Relaxed structures: P63/mmc La(0001) on Pmc21 AlGaN2(110) [wurtzite (10-10)]

8 cells of La(0001) on 3 of AlGaN2(110), with [1-100] along [1-10]; the film is strained by +1.8% and −3.4% in the plane and +1.0% along its normal. The learned potential PET-MAD placed the film on the substrate, for up to three pairs of terminations. DFT then relaxed up to 6 Å on each side of the interface, with the rest of the substrate held and the rest of the film rigid, and the same atoms of each slab alone.

The interface (Al42Ga42La32N84), relaxed in r2SCAN+rVV10:
200
Lattice="0 6.2776 0 -15.2632 0 0 0 0 43.2" pbc="T T F"
N -14.599 0.733 7.435
N -9.511 0.733 7.435
N -4.424 0.733 7.435
N -14.666 3.94 7.433
N -9.578 3.94 7.433
N -4.49 3.94 7.433
Al -12.853 0.768 7.657
Al -7.765 0.768 7.657
Al -2.677 0.768 7.657
Ga -12.872 3.917 7.657
Ga -7.784 3.917 7.657
Ga -2.696 3.917 7.657
Ga -15.234 2.321 8.209
Ga -10.147 2.321 8.209
Ga -5.059 2.321 8.209
Al -15.242 5.492 8.216
N -12.045 5.51 8.248
Al -10.155 5.492 8.216
N -6.957 5.51 8.248
Al -5.067 5.492 8.216
N -1.869 5.51 8.248
N -12.101 2.312 8.31
N -7.013 2.312 8.31
N -1.926 2.312 8.31
N -14.608 2.307 10.13
N -9.52 2.307 10.13
N -4.433 2.307 10.13
N -14.685 5.511 10.089
Ga -12.74 5.49 10.15
N -9.598 5.511 10.089
Ga -7.652 5.49 10.15
N -4.51 5.511 10.089
Ga -2.564 5.49 10.15
Al -12.729 2.336 10.15
Al -7.641 2.336 10.15
Al -2.553 2.336 10.15
Al -15.25 0.778 11.001
N -12.06 0.804 10.991
Al -10.162 0.778 11.001
N -6.972 0.804 10.991
Al -5.074 0.778 11.001
N -1.885 0.804 10.991
Ga -15.247 3.901 11.003
N -12.126 3.882 11.027
Ga -10.159 3.901 11.003
N -7.039 3.882 11.027
Ga -5.071 3.901 11.003
N -1.951 3.882 11.027
N -14.683 0.807 12.806
Ga -12.722 0.782 12.821
N -9.595 0.807 12.806
Ga -7.634 0.782 12.821
N -4.507 0.807 12.806
Ga -2.546 0.782 12.821
N -14.608 3.876 12.846
Al -12.72 3.909 12.828
N -9.52 3.876 12.846
Al -7.632 3.909 12.828
N -4.433 3.876 12.846
Al -2.544 3.909 12.828
Al -10.176 2.348 13.73
Al -5.088 2.348 13.73
Al 0 2.348 13.73
N -12.064 2.38 13.711
N -6.976 2.38 13.711
N -1.889 2.38 13.711
Ga -10.178 5.475 13.737
Ga -5.09 5.475 13.737
Ga -0.002 5.475 13.737
N -12.139 5.449 13.751
N -7.051 5.449 13.751
N -1.963 5.449 13.751
N -14.683 2.379 15.526
Ga -12.722 2.354 15.54
N -9.595 2.379 15.526
Ga -7.634 2.354 15.54
N -4.507 2.379 15.526
Ga -2.546 2.354 15.54
Al -12.72 5.481 15.547
Al -7.632 5.481 15.547
Al -2.544 5.481 15.547
N -14.608 5.448 15.566
N -9.52 5.448 15.566
N -4.433 5.448 15.566
Al -10.176 3.92 16.449
Al -5.088 3.92 16.449
Al 0 3.92 16.449
N -12.064 3.952 16.431
N -6.976 3.952 16.431
N -1.889 3.952 16.431
N -12.139 0.744 16.471
N -7.051 0.744 16.471
N -1.963 0.744 16.471
Ga -10.178 0.769 16.456
Ga -5.09 0.769 16.456
Ga -0.002 0.769 16.456
N -14.683 3.951 18.246
N -9.595 3.951 18.246
N -4.507 3.951 18.246
N -14.608 0.743 18.286
N -9.52 0.743 18.286
N -4.433 0.743 18.286
Al -12.72 0.775 18.267
Al -7.632 0.775 18.267
Al -2.544 0.775 18.267
Ga -12.722 3.926 18.26
Ga -7.634 3.926 18.26
Ga -2.546 3.926 18.26
N -12.139 2.316 19.191
Ga -10.178 2.341 19.176
N -7.051 2.316 19.191
Ga -5.09 2.341 19.176
N -1.963 2.316 19.191
Ga -0.002 2.341 19.176
N -12.064 5.524 19.151
Al -10.176 5.492 19.169
N -6.976 5.524 19.151
Al -5.088 5.492 19.169
N -1.889 5.524 19.151
Al 0 5.492 19.169
N -14.617 2.328 21.018
Al -12.726 2.345 20.987
N -9.529 2.31 21.005
N -4.432 2.323 21.007
Al -7.638 2.36 20.974
Al -2.544 2.355 20.982
N -14.684 5.51 20.974
Ga -12.727 5.501 20.978
N -9.596 5.529 20.963
Ga -7.64 5.485 20.969
N -4.499 5.522 20.964
Ga -2.545 5.486 20.975
N -6.947 0.819 21.801
N -1.89 0.816 21.847
N -12.085 0.817 21.888
Al -10.197 0.78 21.896
Al -5.06 0.783 21.899
Al -0.002 0.78 21.883
N -12.126 3.891 21.887
Ga -10.168 3.921 21.887
N -7.076 3.889 21.917
Ga -5.126 3.923 21.883
N -1.955 3.887 21.92
Ga -15.256 3.921 21.954
Ga -7.628 0.799 23.56
N -14.711 0.805 23.677
Ga -12.754 0.784 23.724
N -9.581 0.809 23.676
N -4.48 0.817 23.721
Ga -2.514 0.788 23.661
Al -12.659 3.923 23.675
N -9.531 3.897 23.712
N -4.492 3.905 23.697
Al -2.608 3.917 23.689
N -14.568 3.893 23.811
Al -7.639 3.92 23.762
Al -0.033 2.322 24.627
Al -10.156 2.373 24.588
N -7.024 2.358 24.627
Al -5.144 2.379 24.575
N -7.103 5.506 24.6
N -12.075 2.39 24.675
N -1.942 2.398 24.66
N -12.139 5.46 24.682
Ga -5.127 5.473 24.745
N -2.03 5.45 24.656
Ga -10.096 5.451 24.758
Ga -0.014 5.551 24.79
La -7.717 0.746 26.437
La -3.324 0.785 26.581
La -13.306 3.964 26.576
La -11.7 0.785 26.706
La -1.865 3.959 26.69
La -5.569 3.919 27.459
La -9.482 3.881 27.605
La -14.954 0.763 27.753
La -5.547 1.789 30.052
La -9.339 1.858 30.115
La -11.367 5.155 30.08
La -7.385 5.227 30.137
La -1.87 2.019 30.196
La -13.034 2.063 30.173
La -15.062 4.935 30.156
La -3.485 5.121 30.167
La -15.087 0.871 33.127
La -11.271 0.871 33.127
La -7.455 0.871 33.127
La -3.639 0.871 33.127
La -13.179 4.01 33.127
La -9.363 4.01 33.127
La -5.547 4.01 33.127
La -1.731 4.01 33.127
La -15.09 2.929 35.904
La -11.274 2.929 35.904
La -7.458 2.929 35.904
La -3.642 2.929 35.904
La -13.182 6.068 35.904
La -9.366 6.068 35.904
La -5.55 6.068 35.904
La -1.734 6.068 35.904

The strained slab of P63/mmc La(0001) alone (La32), relaxed in r2SCAN+rVV10:
32
Lattice="0 6.2776 0 -15.2632 0 0 0 0 22.4" pbc="T T F"
La -15.205 1.287 6.917
La -11.399 1.305 6.915
La -7.576 1.304 6.91
La -3.774 1.286 6.92
La -13.308 4.438 6.879
La -9.478 4.442 6.899
La -5.653 4.441 6.874
La -1.846 4.448 6.915
La -13.303 2.337 9.76
La -9.485 2.303 9.766
La -5.675 2.336 9.76
La -1.854 2.292 9.76
La -15.188 5.437 9.775
La -11.398 5.44 9.76
La -7.557 5.441 9.761
La -3.766 5.435 9.773
La -15.201 1.377 12.825
La -11.385 1.377 12.825
La -7.569 1.377 12.825
La -3.753 1.377 12.825
La -13.293 4.516 12.825
La -9.477 4.516 12.825
La -5.661 4.516 12.825
La -1.846 4.516 12.825
La -13.296 0.297 15.603
La -9.48 0.297 15.603
La -5.664 0.297 15.603
La -1.849 0.297 15.603
La -15.204 3.435 15.603
La -11.388 3.435 15.603
La -7.572 3.435 15.603
La -3.756 3.435 15.603
